Relaxed surfaces of NCaIBa (R3m)

Miller indices refer to the conventional cell with roughly a = 4.0 Å, c = 22.7 Å. A slab's termination, or an adsorbate's site, needn't be the most stable one. Unless it was free, the lattice is the bulk crystal's, which may come from another functional.

A (10-14) slab (5 Ba, 5 Ca, 5 I and 5 N atoms), relaxed in r2SCAN with the first 4 atoms held:
20
Lattice="3.9807 0 0 0 9.1091 0 0 0 28.3444" pbc="T T F"
Ba 0 8.864 13.853
N 1.99 1.596 14.108
I 1.99 5.805 14.31
Ca 0 3.216 14.492
I 1.99 2.194 7.795
Ba 0 5.545 7.832
N 1.99 7.131 8.511
Ca 0 8.875 8.745
Ba 1.99 7.124 11.031
I 0 4.057 11.101
N 0 9.077 11.148
Ca 1.99 1.509 11.52
Ba 1.99 1.505 16.882
N 0 3.306 17.053
I 0 7.622 17.234
Ca 1.99 4.916 17.397
N 1.99 5.139 19.742
Ba 0 3.289 19.897
Ca 0 6.58 20.11
I 1.99 0.173 20.671

A (11-20) slab (7 Ba, 7 Ca, 7 I and 7 N atoms), relaxed in r2SCAN with the first 12 atoms held:
28
Lattice="6.8947 0 0 2.2982 7.8643 0 0 0 27.742" pbc="T T F"
Ca 2.298 1.039 11.881
I 4.596 3.365 11.881
Ba 6.895 6.238 11.881
N 2.298 7.698 11.881
Ca 5.746 1.039 13.871
I 1.149 3.365 13.871
Ba 3.447 6.238 13.871
N 5.746 7.698 13.871
Ca 2.298 1.039 15.861
I 4.596 3.365 15.861
Ba 6.895 6.238 15.861
N 2.298 7.698 15.861
I 3.981 2.064 6.042
Ba 7.753 6.961 7.003
Ca 2.122 1.148 8.335
N 2.474 7.81 8.416
I 7.646 3.921 9.064
Ba 3.613 6.155 9.876
N 3.394 0.087 10.044
Ca 5.732 0.969 10.032
N 3.394 0.087 17.698
Ca 5.732 0.969 17.71
Ba 3.613 6.155 17.867
I 7.646 3.921 18.678
N 2.474 7.81 19.326
Ca 2.122 1.148 19.407
Ba 7.753 6.961 20.739
I 3.981 2.064 21.7

A (10-11) slab (10 Ba, 10 Ca, 10 I and 10 N atoms), relaxed in r2SCAN with the first 20 atoms held:
40
Lattice="7.9614 0 0 -1.9903 7.9478 0 0 0 32.8557" pbc="T T F"
N 1.99 0.334 12.959
N 5.971 0.334 12.959
Ca 0 1.692 13.922
Ca 3.981 1.692 13.922
I 1.99 4.161 14.722
I 5.971 4.161 14.722
Ba 0 7.169 15.444
Ba 3.981 7.169 15.444
N 0 0.832 16.37
N 3.981 0.832 16.37
Ca 1.99 2.191 17.333
Ca 5.971 2.191 17.333
I 0 4.659 18.133
I 3.981 4.659 18.133
Ba 1.99 7.667 18.855
Ba 5.971 7.667 18.855
N 1.99 1.331 19.781
N 5.971 1.331 19.781
Ca 0 2.689 20.744
Ca 3.981 2.689 20.744
I 1.976 4.646 6.394
Ba 3.946 6.69 8.414
Ba 0.063 6.781 8.366
N 2.008 7.729 9.791
N 5.98 7.759 9.84
Ca 1.96 1.171 10.714
Ca 5.999 1.159 10.71
I 3.984 3.746 10.743
I -0.003 3.778 10.703
Ba 5.977 6.549 12.038
Ba 1.987 6.568 12.046
I 1.977 5.286 21.701
I 5.982 5.275 21.682
Ba 1.973 0.254 22.347
Ba 5.989 0.216 22.45
N 3.982 1.966 22.943
N 0.002 2.04 23.009
Ca 2.104 3.083 23.876
Ca 5.86 3.094 23.865
I 3.986 4.955 25.633

A (10-17) slab (12 Ba, 12 Ca, 12 I and 12 N atoms), relaxed in r2SCAN with the first 18 atoms held:
48
Lattice="7.9614 0 0 -1.9903 11.2495 0 0 0 30.26" pbc="T T F"
I 1.99 1.531 12.72
I 5.971 1.531 12.72
N 0 8.668 13.639
N 3.981 8.668 13.639
Ca 1.99 10.332 13.58
Ca 5.971 10.332 13.58
Ba 1.99 6.826 13.879
Ba 5.971 6.826 13.879
I 0 3.996 15.13
I 3.981 3.996 15.13
Ca 1.99 1.548 15.99
Ca 5.971 1.548 15.99
N 1.99 11.133 16.049
N 5.971 11.133 16.049
Ba 0 9.291 16.289
Ba 3.981 9.291 16.289
I 1.99 6.461 17.54
I 5.971 6.461 17.54
I 0.001 7.28 7.483
Ca 1.903 5.339 9.048
Ca 6.059 5.343 9.049
Ba 1.993 1.949 9.083
Ba 5.965 1.956 9.081
N 3.978 3.745 9.221
N 0.001 3.654 9.334
I 2.006 10.213 9.981
I 5.954 10.214 9.977
Ca 0 7.904 11.124
N 1.993 6.303 11.24
N 5.968 6.303 11.239
Ca 3.981 7.946 11.246
Ba 0 4.39 11.744
Ba 3.98 4.423 11.661
Ca 3.981 3.91 18.35
N 1.982 2.259 18.435
N 5.979 2.261 18.436
Ca 0 3.925 18.373
Ba 0 0.458 18.73
Ba 3.982 0.458 18.827
I 3.996 8.939 20.279
I -0.016 8.957 20.284
N 0.002 4.835 20.548
N 3.98 4.763 20.55
Ca 1.964 6.309 20.559
Ca 5.998 6.307 20.554
Ba 2.017 3.104 21.191
Ba 5.946 3.106 21.192
I 3.985 0.674 22.704
